Relaxed surfaces of Ca5Sb3 (P63/mcm)

Miller indices refer to the conventional cell with roughly a = 9.0 Å, c = 7.0 Å. A slab's termination, or an adsorbate's site, needn't be the most stable one. Unless it was free, the lattice is the bulk crystal's, which may come from another functional.

A (11-21) slab (30 Ca and 18 Sb atoms, net moment 5.5 μB), relaxed in r2SCAN+rVV10 with the first 22 atoms held:
48
Lattice="11.3739 0 0 0.6631 11.3545 0 0 0 26.3573" pbc="T T F"
Ca 4.233 0.417 11.289
Ca 0.663 4.202 11.289
Ca 8.308 5.134 11.296
Ca 5.609 7.994 11.296
Ca 11.324 7.979 11.282
Ca 8.626 10.84 11.282
Ca 0.504 0.476 12.219
Sb 9.591 2.488 12.655
Sb 3.043 9.43 12.655
Sb 3.109 2.933 13.076
Ca 6.35 2.414 13.179
Ca 2.78 6.199 13.179
Sb 6.021 5.68 13.282
Sb 10.913 6.124 13.702
Sb 6.75 10.537 13.702
Ca 8.626 8.137 14.138
Ca 3.52 0.618 15.061
Ca 9.18 0.633 15.075
Ca 0.822 3.478 15.061
Ca 8.467 4.41 15.068
Ca 4.897 8.195 15.068
Ca 1.167 9.127 15.075
Ca 1.658 4.254 7.731
Ca 0.568 7.504 7.69
Ca 4.684 1.279 7.897
Ca 8.418 8.092 8.631
Sb 10.107 5.31 8.77
Sb 5.903 9.819 8.891
Sb 10.879 10.122 9.08
Ca 9.802 2.062 9.28
Sb 1.884 1.715 9.417
Ca 2.772 9.762 9.436
Sb 2.602 6.528 9.896
Sb 6.712 2.284 10.014
Ca 4.406 4.155 10.503
Ca 4.724 4.457 15.854
Sb 2.418 6.329 16.343
Sb 6.528 2.085 16.461
Sb 7.246 6.897 16.94
Ca 7.021 10.204 16.921
Ca 10.702 6.55 17.077
Sb 10.288 9.845 17.277
Sb 3.89 10.148 17.466
Sb 10.397 3.302 17.587
Ca 0.712 0.52 17.726
Ca 4.446 7.333 18.46
Ca 7.472 4.358 18.627
Ca 8.562 1.108 18.667

A (11-20) slab (30 Ca and 18 Sb atoms, net moment 5.7 μB), relaxed in r2SCAN+rVV10:
48
Lattice="6.939 0 0 0 15.6091 0 0 0 28.5379" pbc="T T F"
Ca 3.26 4.984 7.716
Ca 3.26 10.625 7.716
Sb 2.152 7.805 8.464
Ca 5.556 2.326 8.591
Ca 5.556 13.283 8.591
Sb 1.68 2.901 9.253
Sb 1.68 12.708 9.253
Ca 5.235 7.805 9.551
Ca 1.938 0 9.862
Sb 5.158 4.855 10.367
Sb 5.158 10.754 10.367
Sb 5.207 0 10.743
Ca 1.442 5.736 10.706
Ca 1.442 9.873 10.706
Ca 3.447 2.683 11.912
Ca 3.447 12.927 11.912
Ca 6.924 2.549 12.013
Ca 6.924 13.06 12.013
Sb 1.753 0 13.043
Ca 5.277 5.739 13.246
Ca 5.277 9.87 13.246
Sb 1.692 4.861 13.72
Sb 1.692 10.748 13.72
Ca 5.021 0 14.041
Ca 1.551 7.805 14.497
Sb 5.161 2.944 14.818
Sb 5.161 12.665 14.818
Ca 1.808 2.065 15.292
Ca 1.808 13.544 15.292
Sb 5.223 7.805 15.495
Ca 3.454 5.256 16.525
Ca 3.454 10.354 16.525
Ca 6.917 5.122 16.625
Ca 6.917 10.487 16.625
Ca 4.912 2.069 17.832
Sb 1.738 7.805 17.795
Ca 4.912 13.541 17.832
Sb 1.688 2.949 18.171
Sb 1.688 12.66 18.171
Ca 5.407 7.805 18.675
Ca 1.765 0 18.986
Sb 5.15 4.903 19.285
Sb 5.15 10.706 19.285
Ca 2.087 5.479 19.947
Ca 2.087 10.13 19.947
Sb 5.622 0 20.074
Ca 6.729 2.821 20.822
Ca 6.729 12.788 20.822

A (21-31) slab (40 Ca and 24 Sb atoms, net moment 7.9 μB), relaxed in r2SCAN+rVV10 with the first 22 atoms held:
64
Lattice="11.3739 0 0 4.8965 15.8063 0 0 0 26.0268" pbc="T T F"
Ca 12.541 11.575 10.988
Ca 4.897 10.668 11.204
Sb 2.38 0.265 11.28
Sb 6.087 1.59 12.032
Ca 8.467 6.993 12.108
Ca 12.196 6.086 12.324
Ca 7.013 13.059 12.561
Sb 10.254 12.579 12.785
Sb 13.825 9.33 12.939
Ca 3.52 3.309 13.008
Ca 9.18 3.327 13.019
Ca 4.738 7.272 12.998
Ca 12.859 15.17 13.029
Sb 15.146 13.112 13.087
Sb 7.342 9.863 13.242
Ca 10.583 9.384 13.466
Ca 0.504 0.55 13.703
Ca 9.13 15.449 13.918
Sb 6.613 5.046 13.994
Sb 10.32 6.371 14.747
Ca 12.7 11.774 14.823
Ca 5.055 10.867 15.039
Ca 13.077 14.075 7.549
Sb 5.501 0.066 7.64
Ca 5.768 10.227 7.801
Sb 10.557 0.392 7.91
Ca 7.111 15.194 7.932
Ca 8.477 7.121 8.332
Ca 11.618 5.64 8.638
Sb 14.372 11.278 8.588
Ca 7.978 1.385 9.396
Sb 7.02 12.539 9.408
Ca 4.162 2.053 9.519
Ca 2.71 8.286 9.813
Sb 5.997 7.878 9.989
Sb 9.163 4.423 10.063
Ca 15.695 14.1 10.138
Sb 2.844 4.853 10.202
Ca 11.604 2.256 10.256
Sb 10.881 8.271 10.291
Ca 9.885 14.434 10.319
Ca 8.683 10.356 10.47
Ca 6.136 4.738 10.797
Ca 6.564 1.898 15.23
Ca 8.914 12.086 15.557
Ca 7.712 8.009 15.708
Sb 6.716 14.172 15.736
Sb 9.856 1.783 15.825
Ca 12.47 4.38 15.77
Ca 13.276 8.343 15.889
Sb 3.537 2.213 15.964
Sb 11.6 14.564 16.037
Ca 14.887 14.157 16.214
Ca 8.539 4.583 16.508
Ca 4.722 5.251 16.631
Sb 10.576 9.903 16.618
Ca 1.082 0.996 17.389
Sb 14.598 11.164 17.439
Ca 9.12 15.321 17.695
Sb 2.143 6.244 18.117
Ca 10.485 7.248 18.095
Ca 11.829 12.215 18.226
Sb 7.199 6.57 18.386
Ca 4.52 8.367 18.478

A (30-31) slab (50 Ca and 30 Sb atoms, net moment 4 μB), relaxed in r2SCAN+rVV10:
80
Lattice="9.0119 0 0 4.506 22.2319 0 0 0 27.1997" pbc="T T F"
Ca 8.463 21.081 7.539
Ca 7.753 1.203 7.69
Sb 10.799 16.338 7.829
Ca 2.743 8.789 8.148
Sb 5.667 8.248 8.21
Sb 1.659 0.73 8.491
Ca 4.488 2.217 8.835
Ca 8.046 15.727 8.758
Sb 7.038 18.719 8.807
Ca 1.301 4.136 8.891
Ca 4.498 16.895 8.892
Ca 6.244 11.298 9.166
Sb 3.236 11.439 9.478
Sb 7.312 3.728 9.634
Ca 4.684 5.655 9.728
Sb 10.725 21.742 9.816
Ca 4.658 20.388 9.907
Ca 10.061 18.465 9.974
Ca 7.822 7.52 10.094
Ca 11.425 14.421 10.206
Sb 5.68 14.516 10.501
Sb 1.768 7.062 10.678
Ca 8.989 1.4 11.203
Ca 4.481 8.83 11.2
Ca 7.884 21.959 11.243
Ca 10.181 10.717 11.422
Sb 2.805 3.199 11.46
Ca 6.724 17.878 11.766
Sb 12.529 17.915 11.849
Sb 7.262 10.355 12.076
Ca 9.02 4.68 12.329
Ca 4.505 12.083 12.356
Ca 5.67 3.103 12.46
Ca 7.859 13.943 12.478
Sb 6.256 6.423 12.598
Ca 11.284 20.98 12.872
Sb 5.517 21.13 12.999
Sb 10.773 13.653 13.272
Ca 3.327 6.135 13.524
Ca 4.529 15.347 13.499
Ca 8.989 7.902 13.701
Ca 10.191 17.115 13.676
Sb 2.745 9.597 13.927
Sb 8.001 2.12 14.201
Ca 2.234 2.27 14.328
Sb 7.262 16.826 14.602
Ca 5.659 9.307 14.722
Ca 7.848 20.146 14.739
Ca 9.013 11.167 14.843
Ca 4.497 18.569 14.871
Sb 6.256 12.895 15.123
Sb 10 5.335 15.351
Ca 6.794 5.372 15.434
Sb 10.713 20.05 15.74
Ca 3.337 12.533 15.778
Ca 5.634 1.291 15.957
Ca 9.037 14.419 16
Ca 4.529 21.85 15.996
Sb 11.75 16.187 16.522
Sb 7.838 8.733 16.698
Ca 2.093 8.829 16.993
Ca 5.696 15.73 17.105
Ca 3.457 4.784 17.226
Ca 8.859 2.862 17.293
Sb 2.793 1.508 17.384
Ca 8.833 17.595 17.472
Sb 6.206 19.522 17.566
Sb 10.282 11.81 17.722
Ca 7.274 11.952 18.034
Ca 9.019 6.355 18.307
Ca 12.217 19.114 18.309
Sb 6.48 4.531 18.393
Ca 5.472 7.523 18.442
Ca 9.029 21.032 18.364
Sb 7.352 0.288 18.708
Sb 7.851 15.002 18.99
Ca 10.775 14.461 19.052
Sb 2.719 6.911 19.37
Ca 5.765 22.046 19.51
Ca 5.055 2.169 19.661

A (22-41) slab (50 Ca and 30 Sb atoms, net moment 7.9 μB), relaxed in r2SCAN+rVV10 with the first 34 atoms held:
80
Lattice="15.6091 0 0 7.8046 14.5912 0 0 0 27.3332" pbc="T T F"
Sb 4.772 4.099 11.737
Sb 10.838 4.099 11.737
Ca 10.406 13.2 11.796
Ca 20.812 13.2 11.796
Sb 12.576 7.709 11.854
Sb 18.642 7.709 11.854
Ca 15.609 7.549 12.348
Ca 13.643 11.199 12.34
Ca 17.575 11.199 12.34
Sb 15.609 3.868 12.448
Ca 2.602 1.908 12.867
Ca 13.008 1.908 12.867
Sb 7.805 14.54 13.286
Ca 5.838 7.209 13.395
Ca 9.771 7.209 13.395
Ca 7.805 10.859 13.386
Ca 13.008 5.208 13.939
Ca 18.211 5.208 13.939
Sb 10.838 10.699 13.88
Sb 20.381 10.699 13.88
Sb 12.576 14.309 13.997
Sb 18.642 14.309 13.997
Ca 5.838 3.208 14.483
Ca 9.771 3.208 14.483
Ca 15.609 14.149 14.491
Sb 15.609 10.468 14.591
Ca 13.008 8.508 15.01
Ca 18.211 8.508 15.01
Sb 15.609 6.548 15.429
Ca 15.609 2.868 15.529
Ca 9.771 13.809 15.537
Ca 21.447 13.809 15.537
Sb 3.033 2.708 16.023
Sb 12.576 2.708 16.023
Ca 12.876 14.344 7.675
Ca 9.859 13.006 8.169
Sb 7.823 5.125 8.279
Ca 21.033 13.263 8.302
Ca 10.078 3.04 8.549
Ca 5.467 3.229 8.647
Sb 7.7 0.888 8.799
Ca 15.659 12.376 9.23
Sb 2.954 1.246 9.556
Sb 12.702 1.384 9.618
Sb 12.497 11.946 9.56
Sb 18.686 12.016 9.645
Ca 5.468 6.518 9.72
Ca 10.179 6.466 9.705
Sb 7.72 12.063 10.1
Ca 13.414 4.588 10.203
Ca 17.805 4.659 10.226
Ca 15.62 1.055 10.362
Ca 10.429 9.887 10.83
Ca 20.768 9.919 10.822
Ca 9.916 0.456 11.05
Ca 5.764 0.664 11.24
Sb 7.813 8.108 11.195
Ca 7.816 4.308 11.373
Sb 4.834 6.366 16.012
Ca 18.227 11.776 16.038
Sb 10.736 6.387 16.102
Ca 13.007 11.85 16.067
Ca 7.72 5.813 16.467
Sb 7.923 2.596 16.908
Ca 5.636 9.631 16.85
Ca 9.948 9.692 16.853
Ca 10.403 0.483 17.138
Ca 5.191 0.748 17.262
Ca 17.96 5.795 17.531
Ca 15.62 9.392 17.476
Ca 13.411 6.093 17.7
Sb 15.641 12.964 17.827
Ca 10.591 3.981 17.993
Sb 18.479 8.99 18.206
Sb 12.731 9.158 18.157
Sb 20.371 12.934 18.241
Sb 10.875 13.054 18.272
Ca 7.822 12.582 18.516
Ca 17.992 11.676 19.518
Ca 13.268 11.795 19.524

A (22-41) slab (50 Ca and 30 Sb atoms, net moment 6 μB), relaxed in r2SCAN+rVV10 with the first 30 atoms held:
80
Lattice="15.6091 0 0 7.8046 14.5912 0 0 0 25.7343" pbc="T T F"
Sb 15.609 6.548 11.143
Ca 15.609 2.868 11.243
Ca 9.771 13.809 11.252
Ca 21.447 13.809 11.252
Sb 3.033 2.708 11.737
Sb 12.576 2.708 11.737
Ca 13.008 11.808 11.796
Ca 18.211 11.808 11.796
Sb 4.772 6.318 11.854
Sb 10.838 6.318 11.854
Ca 7.805 6.157 12.348
Ca 5.838 9.808 12.34
Ca 9.771 9.808 12.34
Sb 7.805 2.477 12.448
Ca 5.203 0.517 12.867
Ca 10.406 0.517 12.867
Sb 15.609 13.148 13.286
Ca 13.643 5.817 13.395
Ca 17.575 5.817 13.395
Ca 15.609 9.468 13.386
Ca 5.203 3.817 13.939
Ca 10.406 3.817 13.939
Sb 12.576 9.307 13.88
Sb 18.642 9.307 13.88
Sb 10.838 12.917 13.997
Sb 20.381 12.917 13.997
Ca 1.966 1.816 14.483
Ca 13.643 1.816 14.483
Ca 7.805 12.757 14.491
Sb 7.805 9.077 14.591
Sb 12.602 7.439 7.697
Sb 18.502 7.71 7.688
Ca 15.586 6.89 7.802
Ca 10.752 12.998 7.795
Ca 13.366 10.388 7.871
Ca 17.984 10.79 8.042
Sb 15.566 3.712 8.186
Ca 13.411 1.458 8.494
Ca 2.35 1.826 8.679
Sb 7.986 14.109 8.782
Ca 9.9 7.626 9.07
Ca 5.618 7.726 9.052
Ca 7.757 11.01 9.233
Ca 18.111 5.229 9.611
Sb 18.584 14.485 9.608
Sb 12.659 14.552 9.606
Ca 13.161 5.128 9.695
Sb 10.85 10.681 9.694
Sb 20.41 10.804 9.769
Sb 15.586 10.618 10.104
Ca 15.628 13.961 10.147
Ca 9.851 3.038 10.234
Ca 5.724 3.218 10.214
Ca 13.109 8.433 10.747
Ca 18.101 8.493 10.744
Ca 5.313 7.132 14.99
Ca 10.304 7.192 14.987
Ca 17.69 12.407 15.52
Ca 13.562 12.587 15.501
Ca 7.786 1.664 15.587
Sb 7.827 5.007 15.631
Sb 3.004 4.822 15.965
Sb 12.564 4.944 16.04
Ca 10.253 10.497 16.039
Sb 4.83 1.14 16.126
Sb 10.755 1.073 16.128
Ca 20.912 10.396 16.123
Ca 15.657 4.615 16.501
Ca 17.796 7.899 16.682
Ca 13.514 7.999 16.665
Sb 15.427 1.516 16.952
Ca 21.063 13.799 17.055
Ca 10.002 14.167 17.241
Sb 7.848 11.913 17.548
Ca 5.43 4.835 17.693
Ca 12.662 2.627 17.939
Ca 10.048 5.237 17.864
Ca 7.827 8.735 17.932
Sb 4.912 7.915 18.046
Sb 10.812 8.186 18.038

A (21-32) slab (50 Ca and 30 Sb atoms, net moment 6 μB), relaxed in r2SCAN+rVV10:
80
Lattice="11.3739 0 0 2.9071 19.0934 0 0 0 25.5113" pbc="T T F"
Ca 1.763 1.276 7.154
Sb 10.173 0.341 7.422
Ca 2.965 6.949 7.636
Sb 1.6 4.347 7.772
Ca 3.16 10.51 7.795
Sb 4.987 0.616 7.915
Ca 7.674 2.342 8.051
Ca 6.323 11.779 8.056
Sb 5.595 8.662 8.271
Ca 3.411 14.513 8.439
Ca 8.985 14.498 8.697
Ca 10.545 18.036 8.657
Sb 8.787 5.086 8.797
Ca 8.859 8.358 8.821
Sb 12.11 8.94 8.78
Ca 6.163 17.334 9.027
Ca 10.948 2.618 9.554
Ca 3.546 3.062 9.624
Sb 11.874 15.231 9.691
Sb 8.818 11.644 9.761
Ca 11.996 12.007 9.79
Ca 11.464 6.11 10.048
Ca 13.73 17.963 10.092
Ca 6.178 6.225 10.185
Sb 3.944 12.058 10.382
Sb 1.906 0.629 10.771
Ca 5.264 0.458 11.127
Sb 8.419 0.948 11.173
Sb 8.135 16.283 11.184
Ca 6.375 9.904 11.279
Ca 6.186 13.915 11.3
Ca 2.465 9.313 11.399
Ca 8.612 4.136 11.789
Sb 5.378 3.787 11.96
Sb 8.422 7.47 12.062
Ca 9.983 13.721 12.138
Ca 2.289 14.578 12.213
Ca 9.929 10.078 12.353
Sb 11.921 4.11 12.472
Ca 10.698 17.449 12.722
Ca 5.164 17.477 12.789
Sb 12.408 11.722 13.04
Ca 3.026 5.754 13.158
Ca 10.665 1.253 13.298
Ca 2.972 2.111 13.373
Sb 4.532 8.362 13.449
Sb 7.577 12.045 13.551
Ca 4.342 11.696 13.722
Ca 10.489 6.519 14.113
Ca 6.768 1.917 14.211
Ca 6.58 5.928 14.232
Sb 4.536 14.884 14.339
Sb 7.727 18.642 14.327
Ca 7.69 15.373 14.384
Sb 11.049 15.203 14.74
Sb 9.01 3.774 15.129
Ca 6.776 9.607 15.326
Ca 13.506 16.962 15.419
Ca 1.491 9.722 15.464
Ca 0.959 3.825 15.721
Sb 1.081 0.601 15.82
Sb 4.137 4.187 15.751
Ca 9.409 12.769 15.888
Ca 13.38 13.214 15.957
Ca 9.699 17.591 16.485
Sb 12.218 6.892 16.731
Ca 4.095 7.473 16.69
Sb 4.167 10.746 16.714
Ca 3.97 1.334 16.814
Ca 5.316 16.889 16.855
Ca 9.544 1.319 17.072
Sb 7.36 7.17 17.24
Ca 6.632 4.053 17.455
Ca 5.281 13.49 17.46
Sb 7.968 15.216 17.596
Ca 9.794 5.322 17.717
Sb 11.355 11.484 17.739
Ca 9.989 8.882 17.875
Sb 2.782 15.49 18.089
Ca 11.192 14.556 18.358

A (20-21) slab (40 Ca and 24 Sb atoms, net moment 7.8 μB), relaxed in r2SCAN+rVV10:
64
Lattice="9.0119 0 0 4.506 15.922 0 0 0 30.2996" pbc="T T F"
Ca 1.137 3.871 7.969
Sb 7.399 2.899 8.475
Ca 4.78 4.418 9.104
Sb 3.395 10.608 9.257
Ca 6.281 11.276 9.333
Ca 7.706 6.573 9.369
Ca 0.131 0.379 9.535
Sb 2.727 2.191 9.941
Sb 10.663 6.167 10.006
Ca 4.368 7.831 10.391
Ca 11.59 13.378 10.624
Ca 5.641 1.263 10.654
Ca 10.213 9.481 10.903
Sb 5.689 13.758 11.009
Ca 8.887 3.452 11.255
Sb 7.239 9.196 11.534
Sb 6.206 5.316 11.782
Ca 4.478 10.799 12.327
Ca 3.277 4.712 12.496
Ca 2.214 0.733 12.615
Sb 7.985 0.742 12.661
Ca 7.871 12.798 12.777
Ca 9.03 6.503 12.887
Sb 2.755 8.206 13.343
Sb 10.756 12.183 13.464
Ca 4.484 13.874 13.98
Ca 5.674 7.703 14.145
Ca 6.761 3.697 14.308
Sb 10.03 3.721 14.339
Ca 10.176 15.662 14.366
Ca 9.019 9.575 14.511
Sb 6.252 11.229 15.021
Sb 7.265 15.186 15.279
Ca 9.005 0.919 15.788
Ca 3.342 10.753 15.934
Ca 2.251 6.797 15.992
Sb 7.994 6.772 15.96
Ca 3.338 2.791 16.155
Ca 9.034 12.541 16.319
Sb 11.774 14.233 16.836
Sb 6.257 2.287 16.957
Ca 8.994 3.991 17.412
Ca 5.647 13.617 17.523
Sb 10.039 9.751 17.638
Ca 6.798 9.76 17.684
Ca 5.735 5.782 17.804
Ca 9.039 15.616 17.973
Sb 2.806 5.178 18.517
Sb 1.773 1.298 18.765
Ca 9.137 7.042 19.045
Sb 7.829 12.658 19.291
Ca 7.811 1.012 19.397
Ca 3.371 9.231 19.646
Ca 10.94 13.038 19.676
Ca 4.644 2.663 19.909
Sb 7.361 4.326 20.294
Sb 6.285 8.302 20.359
Ca 8.881 10.114 20.765
Ca 1.306 3.92 20.931
Ca 7.237 15.14 20.966
Sb 10.123 15.807 21.043
Ca 4.232 6.075 21.196
Sb 10.625 7.594 21.824
Ca 7.875 6.622 22.33
